Relaxed structures: P42/mnm TiO2(101) on Pnma SnS(100)

3 cells of TiO2(101) on 4 of SnS(100), with [010] along [001]; the film is strained by −3.2% and −3.5% in the plane and +2.7% along its normal. The learned potential PET-MAD placed the film on the substrate, for up to three pairs of terminations. DFT then relaxed up to 6 Å on each side of the interface, with the rest of the substrate held and the rest of the film rigid, and the same atoms of each slab alone.

The interface (96 O, 32 S, 32 Sn and 48 Ti atoms), relaxed in r2SCAN+rVV10:
208
Lattice="0 4.4259 0 -15.8489 0 0 0 0 56" pbc="T T F"
Sn -12.882 3.968 7.179
Sn -8.92 3.968 7.179
Sn -4.958 3.968 7.179
Sn -0.996 3.968 7.179
S -14.863 2.235 7.543
S -10.901 2.235 7.543
S -6.939 2.235 7.543
S -2.977 2.235 7.543
S -12.884 0.009 9.743
S -8.922 0.009 9.743
S -4.96 0.009 9.743
S -0.998 0.009 9.743
Sn -14.868 1.739 10.091
Sn -10.906 1.739 10.091
Sn -6.944 1.739 10.091
Sn -2.982 1.739 10.091
Sn -12.877 2.769 12.79
Sn -8.915 2.769 12.79
Sn -4.953 2.769 12.79
Sn -0.991 2.769 12.79
S -14.858 0.069 13.136
S -10.896 0.069 13.136
S -6.934 0.069 13.136
S -2.972 0.069 13.136
S -12.877 2.282 15.38
S -8.915 2.282 15.38
S -4.953 2.282 15.38
S -0.991 2.282 15.38
Sn -14.858 0.557 15.726
Sn -10.896 0.557 15.726
Sn -6.934 0.557 15.726
Sn -2.972 0.557 15.726
Sn -12.877 3.869 18.371
Sn -8.915 3.869 18.371
Sn -4.953 3.869 18.371
Sn -0.991 3.869 18.371
S -14.858 2.144 18.718
S -10.896 2.144 18.718
S -6.934 2.144 18.718
S -2.972 2.144 18.718
S -12.877 4.356 20.962
S -8.915 4.356 20.962
S -4.953 4.356 20.962
S -0.991 4.356 20.962
Sn -14.858 1.656 21.308
Sn -10.896 1.656 21.308
Sn -6.934 1.656 21.308
Sn -2.972 1.656 21.308
Sn -12.867 2.69 23.898
Sn -0.989 2.684 23.929
Sn -8.913 2.671 23.975
Sn -4.961 2.66 24.03
S -14.864 4.422 24.149
S -10.883 4.413 24.232
S -6.923 4.406 24.308
S -2.984 4.406 24.309
S -12.885 2.179 26.458
S -8.937 2.154 26.547
S -0.955 2.172 26.508
S -4.948 2.14 26.635
Sn -14.831 0.398 26.744
Sn -10.928 0.393 26.828
Sn -6.963 0.417 26.893
Sn -2.919 0.432 26.863
O -4.325 0.728 29.5
O -14.831 0.826 29.465
O -9.562 0.768 29.468
O -12.176 1.256 29.467
O -1.661 1.302 29.503
O -6.956 1.368 29.496
Ti -13.362 0.122 30.318
Ti -8.075 0.117 30.3
Ti -2.81 0.097 30.297
Ti -10.712 1.949 30.32
Ti -5.429 1.97 30.294
Ti -0.171 1.965 30.313
O -14.422 3.012 30.996
O -9.125 2.988 30.99
O -3.832 2.966 30.981
O -11.781 3.485 30.993
O -6.472 3.535 30.977
O -1.203 3.505 30.984
O -13.255 0.813 32.017
O -7.995 0.785 32.021
O -2.718 0.774 32.026
O -10.618 1.252 32.018
O -5.364 1.291 32.02
O -0.06 1.26 32.015
Ti -14.36 2.22 32.742
Ti -9.061 2.212 32.743
Ti -3.792 2.2 32.745
Ti -11.711 4.262 32.742
Ti -6.424 4.275 32.733
Ti -1.158 4.272 32.742
O -12.88 3.028 33.576
O -7.582 3.018 33.568
O -2.304 3.012 33.569
O -15.521 3.458 33.574
O -10.233 3.454 33.574
O -4.941 3.47 33.565
O -11.709 0.8 34.507
O -6.428 0.797 34.512
O -1.148 0.796 34.509
O -14.352 1.255 34.507
O -9.068 1.256 34.509
O -3.789 1.259 34.511
Ti -12.85 2.132 35.323
Ti -7.567 2.132 35.323
Ti -2.284 2.132 35.323
Ti -15.493 4.345 35.32
Ti -10.21 4.345 35.32
Ti -4.927 4.345 35.32
O -11.336 3.01 36.121
O -6.053 3.01 36.121
O -0.77 3.01 36.121
O -13.981 3.469 36.12
O -8.698 3.469 36.12
O -3.415 3.469 36.12
O -15.451 0.796 37.079
O -10.169 0.796 37.079
O -4.886 0.796 37.079
O -12.811 1.254 37.077
O -7.528 1.254 37.077
O -2.245 1.254 37.077
Ti -11.299 2.132 37.876
Ti -6.016 2.132 37.876
Ti -0.733 2.132 37.876
Ti -13.942 4.345 37.874
Ti -8.659 4.345 37.874
Ti -3.376 4.345 37.874
O -15.068 3.01 38.675
O -9.785 3.01 38.675
O -4.502 3.01 38.675
O -12.43 3.469 38.674
O -7.147 3.469 38.674
O -1.864 3.469 38.674
O -13.901 0.796 39.633
O -8.618 0.796 39.633
O -3.335 0.796 39.633
O -11.26 1.254 39.631
O -5.977 1.254 39.631
O -0.695 1.254 39.631
Ti -15.031 2.132 40.43
Ti -9.748 2.132 40.43
Ti -4.465 2.132 40.43
Ti -12.391 4.345 40.428
Ti -7.108 4.345 40.428
Ti -1.825 4.345 40.428
O -13.517 3.01 41.229
O -8.234 3.01 41.229
O -2.951 3.01 41.229
O -10.879 3.469 41.228
O -5.596 3.469 41.228
O -0.313 3.469 41.228
O -12.35 0.796 42.187
O -7.067 0.796 42.187
O -1.784 0.796 42.187
O -14.992 1.254 42.185
O -9.709 1.254 42.185
O -4.426 1.254 42.185
Ti -13.48 2.132 42.984
Ti -8.197 2.132 42.984
Ti -2.914 2.132 42.984
Ti -10.84 4.345 42.981
Ti -5.557 4.345 42.981
Ti -0.274 4.345 42.981
O -11.988 3.008 43.792
O -6.705 3.008 43.792
O -1.422 3.008 43.792
O -14.629 3.469 43.797
O -9.346 3.469 43.797
O -4.063 3.469 43.797
O -10.829 0.81 44.733
O -5.546 0.81 44.733
O -0.263 0.81 44.733
O -13.471 1.24 44.732
O -8.188 1.24 44.732
O -2.905 1.24 44.732
Ti -14.634 0.013 45.571
Ti -9.351 0.013 45.571
Ti -4.068 0.013 45.571
Ti -11.993 2.033 45.576
Ti -6.71 2.033 45.576
Ti -1.427 2.033 45.576
O -15.739 3.024 46.285
O -10.456 3.024 46.285
O -5.173 3.024 46.285
O -13.098 3.451 46.285
O -7.815 3.451 46.285
O -2.532 3.451 46.285
O -14.564 0.781 47.322
O -9.281 0.781 47.322
O -3.998 0.781 47.322
O -11.923 1.268 47.319
O -6.64 1.268 47.319
O -1.357 1.268 47.319
Ti -15.628 2.346 47.986
Ti -10.345 2.346 47.986
Ti -5.062 2.346 47.986
Ti -12.989 4.127 47.987
Ti -7.706 4.127 47.987
Ti -2.423 4.127 47.987
O -14.164 2.996 48.847
O -8.881 2.996 48.847
O -3.598 2.996 48.847
O -11.52 3.481 48.843
O -6.237 3.481 48.843
O -0.954 3.481 48.843

The strained slab of P42/mnm TiO2(101) alone (96 O and 48 Ti atoms), relaxed in r2SCAN+rVV10:
144
Lattice="0 4.4259 0 -15.8489 0 0 0 0 33.6" pbc="T T F"
O -14.841 0.708 7.111
O -9.558 0.709 7.111
O -4.275 0.708 7.112
O -12.2 1.206 7.112
O -6.917 1.206 7.112
O -1.634 1.205 7.112
Ti -13.355 0.06 7.953
Ti -8.073 0.06 7.953
Ti -2.79 0.059 7.954
Ti -10.713 1.855 7.954
Ti -5.431 1.854 7.954
Ti -0.148 1.853 7.953
O -14.424 2.923 8.637
O -9.141 2.923 8.637
O -3.858 2.923 8.637
O -11.783 3.417 8.636
O -6.5 3.417 8.637
O -1.216 3.417 8.637
O -13.254 0.74 9.664
O -7.971 0.74 9.664
O -2.688 0.739 9.664
O -10.613 1.175 9.664
O -5.33 1.174 9.664
O -0.046 1.174 9.664
Ti -14.355 2.151 10.382
Ti -9.072 2.151 10.384
Ti -3.789 2.15 10.384
Ti -11.714 4.189 10.382
Ti -6.431 4.188 10.381
Ti -1.148 4.189 10.381
O -12.882 2.959 11.224
O -7.6 2.959 11.225
O -2.317 2.959 11.225
O -15.524 3.381 11.224
O -10.241 3.382 11.224
O -4.958 3.382 11.224
O -11.714 0.732 12.153
O -6.431 0.732 12.153
O -1.149 0.732 12.153
O -14.355 1.183 12.154
O -9.072 1.183 12.153
O -3.789 1.183 12.153
Ti -12.86 2.063 12.97
Ti -7.577 2.063 12.97
Ti -2.294 2.063 12.97
Ti -15.503 4.276 12.967
Ti -10.22 4.276 12.967
Ti -4.937 4.276 12.967
O -11.346 2.941 13.769
O -6.063 2.941 13.769
O -0.78 2.941 13.769
O -13.991 3.4 13.768
O -8.708 3.4 13.768
O -3.425 3.4 13.768
O -15.461 0.727 14.727
O -10.179 0.727 14.727
O -4.896 0.727 14.727
O -12.821 1.185 14.725
O -7.538 1.185 14.725
O -2.255 1.185 14.725
Ti -11.309 2.063 15.524
Ti -6.026 2.063 15.524
Ti -0.743 2.063 15.524
Ti -13.952 4.276 15.521
Ti -8.669 4.276 15.521
Ti -3.386 4.276 15.521
O -15.078 2.941 16.322
O -9.795 2.941 16.322
O -4.512 2.941 16.322
O -12.44 3.4 16.321
O -7.157 3.4 16.321
O -1.874 3.4 16.321
O -13.91 0.727 17.28
O -8.627 0.727 17.28
O -3.345 0.727 17.28
O -11.27 1.185 17.278
O -5.987 1.185 17.278
O -0.704 1.185 17.278
Ti -15.041 2.063 18.077
Ti -9.758 2.063 18.077
Ti -4.475 2.063 18.077
Ti -12.401 4.276 18.075
Ti -7.118 4.276 18.075
Ti -1.835 4.276 18.075
O -13.527 2.941 18.876
O -8.244 2.941 18.876
O -2.961 2.941 18.876
O -10.889 3.4 18.875
O -5.606 3.4 18.875
O -0.323 3.4 18.875
O -12.359 0.727 19.834
O -7.077 0.727 19.834
O -1.794 0.727 19.834
O -15.002 1.185 19.832
O -9.719 1.185 19.832
O -4.436 1.185 19.832
Ti -13.49 2.063 20.631
Ti -8.207 2.063 20.631
Ti -2.924 2.063 20.631
Ti -10.85 4.276 20.629
Ti -5.567 4.276 20.629
Ti -0.284 4.276 20.629
O -11.998 2.939 21.44
O -6.715 2.939 21.44
O -1.432 2.939 21.44
O -14.639 3.4 21.444
O -9.356 3.4 21.444
O -4.073 3.4 21.444
O -10.839 0.741 22.38
O -5.556 0.741 22.38
O -0.273 0.741 22.38
O -13.481 1.171 22.38
O -8.198 1.171 22.38
O -2.915 1.171 22.38
Ti -12.003 1.964 23.223
Ti -6.72 1.964 23.223
Ti -1.437 1.964 23.223
Ti -14.644 4.37 23.218
Ti -9.361 4.37 23.218
Ti -4.078 4.37 23.218
O -15.749 2.955 23.932
O -10.466 2.955 23.932
O -5.183 2.955 23.932
O -13.108 3.382 23.932
O -7.825 3.382 23.932
O -2.542 3.382 23.932
O -14.573 0.712 24.969
O -9.29 0.712 24.969
O -4.008 0.712 24.969
O -11.933 1.199 24.967
O -6.65 1.199 24.967
O -1.367 1.199 24.967
Ti -15.638 2.276 25.633
Ti -10.355 2.276 25.633
Ti -5.072 2.276 25.633
Ti -12.999 4.058 25.634
Ti -7.716 4.058 25.634
Ti -2.433 4.058 25.634
O -14.174 2.927 26.494
O -8.891 2.927 26.494
O -3.608 2.927 26.494
O -11.53 3.412 26.49
O -6.247 3.412 26.49
O -0.964 3.412 26.49
